Relaxed structures: P63/mmc BN(0001) on R3m ZrCl2(0001)

7 cells of BN(0001) on 4 of ZrCl2(0001), with [1-540] along [1-210]; the film is strained by +2.4% and +2.4% in the plane and +0.4% along its normal. The learned potential PET-MAD placed the film on the substrate, for up to three pairs of terminations. DFT then relaxed up to 6 Å on each side of the interface, with the rest of the substrate held and the rest of the film rigid, and the same atoms of each slab alone.

The interface (42 B, 32 Cl, 42 N and 16 Zr atoms), relaxed in r2SCAN+rVV10:
132
Lattice="6.7778 0 0 -3.3889 5.8697 0 0 0 56" pbc="T T F"
Cl 1.695 0.977 6.575
Cl 5.084 0.977 6.575
Cl 0 3.912 6.575
Cl 3.389 3.912 6.575
Zr -0.001 0 8.293
Zr 3.388 0 8.293
Zr -1.695 2.935 8.293
Zr 1.694 2.935 8.293
Cl 1.695 0.978 10.006
Cl 5.083 0.978 10.006
Cl 0 3.913 10.006
Cl 3.389 3.913 10.006
Cl 0 0 13.03
Cl 3.389 0 13.03
Cl -1.694 2.935 13.03
Cl 1.694 2.935 13.03
Zr 0 1.957 14.743
Zr 3.389 1.957 14.743
Zr -1.694 4.891 14.743
Zr 1.694 4.891 14.743
Cl 0 0 16.458
Cl 3.389 0 16.458
Cl -1.694 2.935 16.458
Cl 1.694 2.935 16.458
Cl 0 1.957 19.504
Cl 3.389 1.957 19.504
Cl -1.694 4.891 19.504
Cl 1.694 4.891 19.504
Zr 1.694 0.978 21.218
Zr 5.083 0.978 21.218
Zr 0 3.913 21.218
Zr 3.389 3.913 21.218
Cl 0 1.957 22.932
Cl 3.389 1.957 22.932
Cl -1.694 4.891 22.932
Cl 1.694 4.891 22.932
Cl 1.697 0.985 25.962
Cl 5.085 0.985 25.962
Cl 0.002 3.92 25.963
Cl 3.391 3.919 25.962
Zr 0.002 0.007 27.675
Zr 3.391 0.008 27.675
Zr -1.694 2.941 27.675
Zr 1.698 2.941 27.675
Cl 1.696 0.985 29.389
Cl 5.085 0.984 29.389
Cl 0.002 3.92 29.385
Cl 3.392 3.92 29.389
B 5.321 0.262 32.695
N 3.868 0.542 32.693
B 0.964 1.1 32.695
N -0.488 1.38 32.694
B 3.384 1.939 32.69
N 1.932 2.22 32.693
B -0.972 2.777 32.7
N 4.353 3.057 32.693
B 1.447 3.617 32.703
N -0.005 3.896 32.715
B 3.869 4.455 32.697
N 2.416 4.734 32.694
B -0.488 5.293 32.702
N -1.941 5.572 32.693
N 5.312 0.265 35.978
B 3.86 0.544 35.979
N 0.955 1.103 35.978
B -0.497 1.383 35.98
N 3.375 1.941 35.978
B 1.923 2.221 35.977
N -0.982 2.78 35.978
B 4.344 3.059 35.979
N 1.439 3.619 35.978
B -0.014 3.898 35.977
N 3.86 4.457 35.978
B 2.408 4.737 35.977
N -0.497 5.296 35.978
B -1.95 5.575 35.977
B 5.309 0.26 39.238
N 3.857 0.54 39.238
B 0.952 1.099 39.238
N -0.5 1.378 39.238
B 3.373 1.937 39.238
N 1.92 2.217 39.238
B -0.984 2.776 39.238
N 4.341 3.055 39.238
B 1.436 3.614 39.238
N -0.016 3.894 39.238
B 3.857 4.453 39.238
N 2.404 4.732 39.238
B -0.5 5.292 39.238
N -1.953 5.571 39.238
N 5.309 0.26 42.488
B 3.857 0.54 42.488
N 0.952 1.099 42.488
B -0.5 1.378 42.488
N 3.373 1.937 42.488
B 1.92 2.217 42.488
N -0.984 2.776 42.488
B 4.341 3.055 42.488
N 1.436 3.614 42.488
B -0.016 3.894 42.488
N 3.857 4.453 42.488
B 2.404 4.732 42.488
N -0.5 5.292 42.488
B -1.953 5.571 42.488
B 5.31 0.252 45.883
N 3.857 0.531 45.883
B 0.953 1.091 45.883
N -0.5 1.37 45.883
B 3.373 1.929 45.883
N 1.921 2.209 45.883
B -0.984 2.768 45.883
N 4.341 3.047 45.883
B 1.437 3.606 45.883
N -0.016 3.886 45.883
B 3.857 4.445 45.883
N 2.405 4.724 45.883
B -0.5 5.284 45.883
N -1.953 5.563 45.883
N 5.321 0.261 49.258
B 3.868 0.541 49.255
N 0.964 1.1 49.258
B -0.489 1.379 49.255
N 3.384 1.938 49.258
B 1.932 2.218 49.255
N -0.973 2.777 49.258
B 4.353 3.057 49.255
N 1.448 3.615 49.258
B -0.005 3.895 49.255
N 3.868 4.454 49.258
B 2.416 4.734 49.255
N -0.489 5.293 49.258
B -1.941 5.572 49.255

The strained slab of P63/mmc BN(0001) alone (42 B and 42 N atoms), relaxed in r2SCAN+rVV10:
84
Lattice="6.7778 0 0 -3.3889 5.8697 0 0 0 30.24" pbc="T T F"
B 5.317 0.258 6.729
N 3.864 0.538 6.727
B 0.96 1.097 6.728
N -0.493 1.377 6.727
B 3.381 1.935 6.728
N 1.927 2.215 6.727
B -0.976 2.774 6.729
N 4.348 3.054 6.727
B 1.444 3.612 6.729
N -0.009 3.892 6.727
B 3.865 4.451 6.728
N 2.412 4.731 6.727
B -0.492 5.29 6.729
N -1.945 5.569 6.727
N 5.31 0.261 10.094
B 3.858 0.541 10.093
N 0.953 1.1 10.094
B -0.499 1.379 10.094
N 3.374 1.939 10.094
B 1.921 2.218 10.094
N -0.983 2.777 10.094
B 4.342 3.057 10.094
N 1.437 3.615 10.094
B -0.015 3.895 10.093
N 3.858 4.454 10.093
B 2.406 4.733 10.094
N -0.5 5.292 10.093
B -1.952 5.572 10.094
B 5.304 0.263 13.493
N 3.852 0.542 13.493
B 0.947 1.101 13.493
N -0.505 1.381 13.493
B 3.368 1.94 13.493
N 1.916 2.219 13.493
B -0.989 2.779 13.493
N 4.336 3.058 13.493
B 1.431 3.617 13.493
N -0.021 3.896 13.493
B 3.852 4.455 13.493
N 2.4 4.735 13.493
B -0.505 5.294 13.493
N -1.957 5.574 13.493
N 5.304 0.263 16.743
B 3.852 0.542 16.743
N 0.947 1.101 16.743
B -0.505 1.381 16.743
N 3.368 1.94 16.743
B 1.916 2.219 16.743
N -0.989 2.779 16.743
B 4.336 3.058 16.743
N 1.431 3.617 16.743
B -0.021 3.896 16.743
N 3.852 4.455 16.743
B 2.4 4.735 16.743
N -0.505 5.294 16.743
B -1.957 5.574 16.743
B 5.305 0.255 20.138
N 3.852 0.534 20.138
B 0.948 1.093 20.138
N -0.505 1.373 20.138
B 3.369 1.932 20.138
N 1.916 2.211 20.138
B -0.989 2.771 20.138
N 4.336 3.05 20.138
B 1.432 3.609 20.138
N -0.021 3.888 20.138
B 3.853 4.448 20.138
N 2.4 4.727 20.138
B -0.504 5.286 20.138
N -1.957 5.565 20.138
N 5.316 0.264 23.513
B 3.864 0.544 23.51
N 0.959 1.102 23.513
B -0.493 1.382 23.51
N 3.379 1.941 23.513
B 1.927 2.221 23.51
N -0.978 2.78 23.513
B 4.348 3.059 23.51
N 1.443 3.618 23.513
B -0.009 3.898 23.51
N 3.864 4.457 23.513
B 2.411 4.736 23.51
N -0.494 5.295 23.513
B -1.946 5.575 23.51
